Relaxed surfaces of TiHf5Th10O32 (P2)

Miller indices refer to the conventional cell with roughly a = 21.6 Å, b = 5.6 Å, c = 5.5 Å, beta = 94.4°. A slab's termination, or an adsorbate's site, needn't be the most stable one. Unless it was free, the lattice is the bulk crystal's, which may come from another functional.

A (41-1) slab (20 Hf, 128 O, 40 Th and 4 Ti atoms), relaxed in r2SCAN with the first 86 atoms held:
192
Lattice="7.8504 0 0 1.3565 25.8798 0 0 0 27.5772" pbc="T T F"
O 7.268 14.505 11.242
O 2.133 24.313 11.241
O 3.2 8.122 11.309
O 4.217 14.63 11.25
O 6.149 24.377 11.308
O 7.218 8.16 11.393
O 1.774 18.17 11.838
O 5.246 11.818 11.93
Hf 5.673 19.849 11.925
O 2.828 2.071 11.972
Ti 6.745 3.739 11.956
Hf 1.305 13.498 11.971
Th 8.054 23.143 12.038
Th 0.849 0.727 12.147
Th 4.745 0.709 12.125
Th 1.284 6.984 12.104
Th 5.238 6.998 12.13
Th 3.645 16.76 12.076
Th 4.178 23.168 12.082
Th 3.279 10.445 12.206
Th 7.153 10.413 12.167
Th 7.694 16.829 12.177
Hf 3.267 3.987 12.321
O 7.127 5.493 12.333
Hf 5.664 13.738 12.322
Hf 2.179 20.088 12.28
O 6.088 21.777 12.308
O 1.716 15.415 12.416
O 5.175 9.244 12.906
O 4.107 25.38 12.875
O 0.196 2.917 12.955
O 5.199 3.045 13.003
O 1.348 9.305 12.984
O 7.122 18.963 13.001
O 4.075 19.08 13.014
O 8.133 25.429 12.959
O 2.709 12.578 13.076
O 7.549 12.736 13.06
O 2.25 22.174 13.143
O 5.729 15.833 13.194
O 3.327 6.032 13.268
O 2.769 3.826 14.326
O 5.2 13.624 14.347
O 1.734 19.963 14.309
O 0.953 6.939 14.438
O 5.87 7.101 14.441
O 7.757 23.037 14.44
O 4.744 23.198 14.43
O 4.748 0.635 14.49
O 3.389 16.707 14.492
O 8.189 16.831 14.5
O 0.914 0.699 14.557
O 7.172 10.324 14.559
O 3.34 10.362 14.642
O 5.746 20.372 15.087
O 6.8 4.273 15.221
Ti 2.867 5.94 15.205
O 1.368 14.02 15.18
Hf 5.277 15.699 15.22
Hf 1.794 22.051 15.174
Th 7.617 18.961 15.325
Th 4.175 25.344 15.287
Th 8.15 25.369 15.332
Th 0.866 2.911 15.374
Th 4.821 2.929 15.396
Th 1.36 9.2 15.379
Th 5.256 9.185 15.353
Th 3.274 12.615 15.417
Th 3.816 19.03 15.427
Th 7.251 12.646 15.455
Hf 6.151 22.289 15.53
Hf 7.239 6.188 15.571
O 3.249 7.694 15.583
Hf 1.785 15.94 15.572
O 2.21 23.979 15.558
O 5.688 17.617 15.666
O 6.723 1.702 16.124
O 2.898 1.751 16.209
O 4.168 5.119 16.204
O 1.297 11.446 16.155
O 5.32 11.507 16.234
O 1.321 5.246 16.253
O 6.681 14.779 16.325
O 3.67 14.938 16.309
O 3.243 21.164 16.25
O 8.047 21.282 16.264
O 5.129 9.433 7.93
O 1.663 15.791 7.882
O 4.037 25.697 7.901
O 5.825 2.835 7.985
O 4.689 18.929 7.978
O 0.941 2.552 8.148
O 8.125 12.515 8.05
O 7.712 18.666 8.098
O 2.172 22.201 8.104
O 6.081 22.176 8.082
O 3.234 5.988 8.177
O 7.158 5.976 8.168
O 3.342 12.32 8.165
O 5.7 15.966 8.436
O 1.356 9.587 8.473
O 8.12 25.728 8.456
Th 5.181 4.759 8.829
Th 7.583 14.534 8.838
Hf 1.595 17.589 8.822
Th 4.116 20.937 8.755
Th 8.088 20.975 8.847
Ti 2.649 1.436 8.882
Th 1.312 4.764 8.909
Hf 5.089 11.229 8.874
Th 3.711 14.654 8.931
Th 2.175 24.369 8.914
Th 6.075 24.431 8.91
Hf 7.119 1.823 9.006
O 3.228 3.278 9.032
Th 3.24 8.177 8.963
Th 7.15 8.228 8.956
Hf 1.661 11.554 9.008
Hf 6.029 17.941 8.983
O 2.16 19.579 9
O 5.623 13.247 9.06
O 1.233 7.108 9.698
O 5.236 7.182 9.74
O 4.17 23.338 9.688
O 8.009 23.253 9.654
O 4.11 0.691 9.824
O 3.193 16.767 9.808
O 1.203 0.746 9.871
O 6.644 10.385 9.885
O 3.582 10.452 9.916
O 7.948 16.813 9.87
O 6.159 20.027 9.932
O 1.771 13.722 9.961
O 7.224 3.844 10.077
O 6.65 1.583 11.045
O 5.607 17.778 11.048
O 1.238 11.444 11.069
O 8.64 21.001 11.14
O 4.817 4.762 11.168
O 1.898 4.891 11.173
O 3.776 20.86 11.159
O 6.215 24.352 16.427
O 7.273 8.214 16.542
O 1.852 18.019 16.46
O 6.744 5.913 17.545
O 5.689 22.081 17.548
O 4.866 9.24 17.591
O 1.936 9.274 17.64
O 1.298 15.77 17.569
O 7.365 18.982 17.638
O 3.873 25.316 17.59
O 8.665 25.389 17.632
O 0.853 2.79 17.747
O 4.265 19.029 17.698
O 4.877 2.859 17.786
O 3.28 12.469 17.798
O 7.29 12.523 17.857
O 1.841 22.544 18.441
Th 2.854 1.717 18.534
Th 6.806 1.66 18.535
Ti 6.868 8.113 18.514
O 5.298 16.216 18.465
Hf 1.428 17.855 18.516
Hf 5.796 24.228 18.487
Th 4.829 5.101 18.601
O 2.883 6.475 18.612
Th 1.383 11.389 18.58
Th 5.275 11.434 18.567
Th 7.217 14.826 18.634
Th 3.748 21.133 18.569
Hf 2.371 24.55 18.634
Th 0.912 5.122 18.67
Hf 3.438 8.454 18.7
Th 3.341 14.866 18.726
Hf 5.864 18.204 18.674
Th 7.727 21.257 18.662
O 4.755 0.338 19.004
O 7.145 9.95 18.986
O 1.758 19.828 19.071
O 2.852 3.862 19.334
O 5.28 7.404 19.301
O 6.81 3.902 19.417
O 8.134 7.244 19.378
O 1.369 13.629 19.405
O 5.282 13.608 19.379
O 7.592 17.12 19.401
O 7.19 23.284 19.45
O 4.12 23.472 19.354
O 2.777 16.87 19.516
O 0.971 0.5 19.552
O 5.798 20.003 19.619
O 3.373 10.242 19.65

A (411) slab (20 Hf, 128 O, 40 Th and 4 Ti atoms), relaxed in r2SCAN with the first 81 atoms held:
192
Lattice="7.8504 0 0 0.9833 27.2784 0 0 0 27.6915" pbc="T T F"
O 6.59 3.365 11.584
O 4.947 13.586 11.64
O 6.655 23.785 11.6
O 5.662 27.052 11.62
O 3.888 6.82 11.71
O 3.047 9.894 11.69
O 2.336 16.92 11.704
O 3.609 23.808 11.716
O 1.041 6.812 11.846
O 1.384 20.224 11.759
O 7.175 16.984 11.85
Hf 5.206 25.079 12.119
Th 2.632 1.121 12.209
Th 6.607 1.086 12.246
Ti 2.587 8.021 12.19
Th 1.004 11.292 12.244
Hf 0.932 18.252 12.246
Th 4.958 11.272 12.266
Th 7.151 21.57 12.303
Th 4.558 4.512 12.436
Th 2.901 14.701 12.449
Th 3.349 21.494 12.4
Th 0.663 4.496 12.46
Hf 6.959 7.747 12.536
Th 6.878 14.674 12.49
Hf 1.712 24.813 12.454
Hf 5.291 17.99 12.581
O 3.319 26.078 12.836
O 0.673 9.055 12.909
O 6.461 5.788 12.991
O 6.895 19.252 12.985
O 1.267 22.842 12.95
O 8.156 26.137 12.987
O 4.561 2.235 13.083
O 5.591 9.1 13.064
O 6.938 12.327 13.15
O 2.921 12.395 13.088
O 4.827 16.026 13.086
O 3.844 19.282 13.106
O 0.728 2.191 13.164
O 5.279 22.224 13.575
O 2.642 5.071 13.688
O 0.994 15.352 13.716
O 2.969 8.193 13.976
O 5.622 25.299 14.072
O 1.343 18.409 14.208
O 6.536 1.001 14.595
O 4.895 11.213 14.641
O 2.711 0.936 14.667
O 1.068 11.157 14.723
O 2.777 21.356 14.683
O 1.783 24.623 14.703
O 7.86 4.39 14.793
O 7.018 7.465 14.773
O 6.308 14.491 14.787
O 5.356 17.795 14.842
O 7.581 21.379 14.799
O 5.013 4.383 14.929
O 3.297 14.554 14.933
Hf 1.328 22.65 15.202
Ti 6.559 5.591 15.272
Th 1.08 8.843 15.348
Th 4.976 8.863 15.327
Hf 4.904 15.823 15.328
Th 3.712 25.935 15.329
Th 7.587 25.97 15.292
Th 3.272 19.141 15.386
Th 0.68 2.083 15.519
Th 4.635 2.067 15.543
Th 6.873 12.271 15.532
Th 7.321 19.065 15.483
Hf 5.684 22.384 15.537
Hf 3.081 5.318 15.619
Th 2.999 12.244 15.573
Hf 1.412 15.56 15.664
O 7.29 23.649 15.919
O 4.644 6.625 15.991
O 5.239 20.413 16.033
O 2.583 3.359 16.074
O 3.016 16.822 16.068
O 4.278 23.707 16.069
O 4.583 2.953 8.118
O 2.925 13.134 8.126
O 1.24 23.31 8.184
O 6.472 5.854 8.422
O 0.588 2.097 8.51
O 4.828 16.059 8.488
O 2.664 26.179 8.543
O 2.623 5.8 8.555
O 7.681 9.149 8.643
O 6.763 12.147 8.595
O 0.987 16.026 8.609
O 6.167 19.263 8.631
O 5.158 22.519 8.627
O 7.398 26.281 8.695
O 4.806 9.249 8.843
O 3.101 19.478 8.816
Hf 0.293 0.177 9.109
Th 2.684 3.494 9.107
Th 6.474 3.549 9.14
Th 1.048 13.663 9.149
Ti 6.492 10.367 9.197
Th 4.833 13.694 9.176
Hf 4.853 20.601 9.219
Th 3.082 24.015 9.186
Th 0.528 6.91 9.311
Th 6.733 17.106 9.332
Th 7.245 23.853 9.253
Th 4.553 6.887 9.367
Th 2.915 17.054 9.409
Hf 3.045 10.146 9.629
Hf 5.665 27.209 9.552
Hf 1.403 20.404 9.692
O 3.183 1.202 9.883
O 6.191 1.229 9.92
O 2.447 8.223 9.885
O 1.556 11.419 9.95
O 5.134 25.258 9.864
O 0.575 4.665 10.014
O 4.484 11.491 10.011
O 6.794 14.808 10.004
O 0.841 18.469 10.025
O 7.699 21.634 10.006
O 4.616 4.662 10.142
O 2.976 14.807 10.146
O 2.887 21.706 10.076
O 1.261 24.619 10.519
O 6.502 7.434 10.622
O 4.849 17.75 10.65
O 0.678 0.378 11.04
O 6.857 10.539 10.997
O 5.234 20.77 11.16
O 2.573 3.399 11.467
O 0.937 13.613 11.514
O 1.699 6.633 16.159
O 6.9 9.951 16.175
O 0.938 13.611 16.2
O 7.847 16.884 16.247
O 1.67 27.061 16.155
O 3.055 9.929 16.276
O 5.67 27.095 16.313
O 1.389 19.868 16.628
O 6.597 2.701 16.76
O 4.958 12.994 16.754
O 6.969 5.799 17.034
O 1.769 22.888 17.136
O 5.368 16.023 17.264
O 3.646 25.802 17.62
O 1.026 8.746 17.657
O 3.728 18.935 17.715
O 1.157 1.922 17.814
O 3.206 5.027 17.811
O 5.05 8.744 17.811
O 6.778 19.015 17.792
O 5.774 22.172 17.766
O 7.673 25.801 17.765
O 2.448 12.14 17.896
O 7.297 12.118 17.86
O 3.963 2.103 17.974
Ti 2.559 3.229 18.029
O 1.501 15.378 17.953
Hf 5.217 20.225 18.095
Hf 0.955 13.429 18.247
Th 1.1 6.486 18.409
Th 7.735 23.507 18.446
Th 3.703 23.561 18.366
Th 5.118 6.437 18.455
Th 7.234 16.788 18.549
Th 7.017 9.826 18.645
Th 3.544 16.613 18.603
Hf 1.769 20.028 18.567
Th 1.794 26.886 18.627
Hf 7.07 2.977 18.657
Th 2.951 9.871 18.668
Hf 5.347 13.184 18.682
Th 5.574 26.921 18.682
O 0.988 4.12 18.949
O 3.517 21.165 18.971
O 7.079 14.348 19.099
O 5.865 4.407 19.231
O 3.006 7.505 19.199
O 1.464 18.123 19.172
O 8.308 21.377 19.156
O 5.635 24.613 19.183
O 6.726 1.072 19.279
O 7.037 7.485 19.283
O 5.047 11.273 19.288
O 3.962 14.46 19.255
O 1.79 24.572 19.296
O 5.38 17.335 19.605
O 2.72 0.08 19.696
O 1.063 10.405 19.69

A (010) slab (10 Hf, 64 O, 20 Th and 2 Ti atoms), relaxed in r2SCAN with the first 32 atoms held:
96
Lattice="5.518 0 0 1.6644 21.4256 0 0 0 26.6428" pbc="T T F"
Ti 0 0 11.642
Hf 3.31 8.071 11.629
Hf 3.873 13.355 11.629
Th 3.055 2.601 11.956
Th 5.777 5.412 11.966
Th 0.832 10.713 12.023
Th 1.406 16.014 11.966
Th 4.127 18.825 11.956
O 4.864 1.24 12.825
O 2.318 20.185 12.825
O 4.013 6.689 12.908
O 2.571 9.408 12.936
O 4.611 12.017 12.936
O 3.17 14.736 12.908
O 1.658 4.025 13.249
O 5.524 17.401 13.249
O 4.418 3.976 13.394
O 2.765 17.449 13.394
O 1.255 6.703 13.746
O 5.329 9.412 13.727
O 1.853 12.014 13.727
O 5.927 14.722 13.746
O 2.098 1.389 13.792
O 5.085 20.036 13.792
Th 3.591 10.713 14.64
Th 0.297 2.603 14.707
Th 3.017 5.407 14.687
Th 4.166 16.018 14.687
Th 6.885 18.822 14.707
Hf 6.07 8.073 15.029
Hf 1.112 13.353 15.029
Hf 2.759 0 15.063
O 4.408 4.029 8.006
O 2.774 17.396 8.006
O 1.683 1.195 8.239
O 1.599 6.839 8.237
O 5.011 9.246 8.222
O 2.171 12.18 8.222
O 5.584 14.586 8.237
O 5.499 20.231 8.239
Th 5.709 2.615 9.099
Th 3.102 5.41 9.094
Th 3.591 10.713 9.1
Th 4.08 16.016 9.094
Th 1.474 18.811 9.099
Hf 2.759 0 9.372
Hf 6.086 8.063 9.374
Hf 1.096 13.362 9.374
O 4.157 1.311 10.144
O 3.025 20.114 10.144
O 4.6 6.823 10.175
O 2.04 9.331 10.153
O 5.142 12.094 10.153
O 2.582 14.602 10.175
O 1.656 4.003 10.267
O 5.526 17.423 10.267
O 4.404 4.038 10.699
O 2.778 17.388 10.699
O 1.398 1.163 10.943
O 1.833 6.83 10.912
O 4.773 9.333 10.899
O 2.409 12.093 10.899
O 5.35 14.596 10.912
O 5.785 20.263 10.943
O 4.184 1.313 15.747
O 2.999 20.113 15.747
O 4.601 6.823 15.754
O 2.017 9.324 15.775
O 5.165 12.102 15.775
O 2.581 14.602 15.754
O 1.665 3.988 15.975
O 5.518 17.437 15.975
O 4.415 4.029 16.449
O 2.768 17.397 16.449
O 1.421 1.185 16.518
O 1.854 6.802 16.489
O 4.799 9.332 16.519
O 2.384 12.093 16.519
O 5.328 14.623 16.489
O 5.762 20.24 16.518
Ti 0 0 17.316
Hf 3.331 8.06 17.288
Hf 3.851 13.366 17.288
Th 2.962 2.596 17.54
Th 4.221 18.83 17.54
Th 5.874 5.415 17.58
Th 0.832 10.713 17.565
Th 1.308 16.011 17.58
O 4.559 1.088 18.359
O 4.375 6.84 18.43
O 2.249 9.233 18.444
O 4.933 12.192 18.444
O 2.807 14.586 18.43
O 2.623 20.338 18.359
O 1.678 3.987 18.648
O 5.505 17.438 18.648
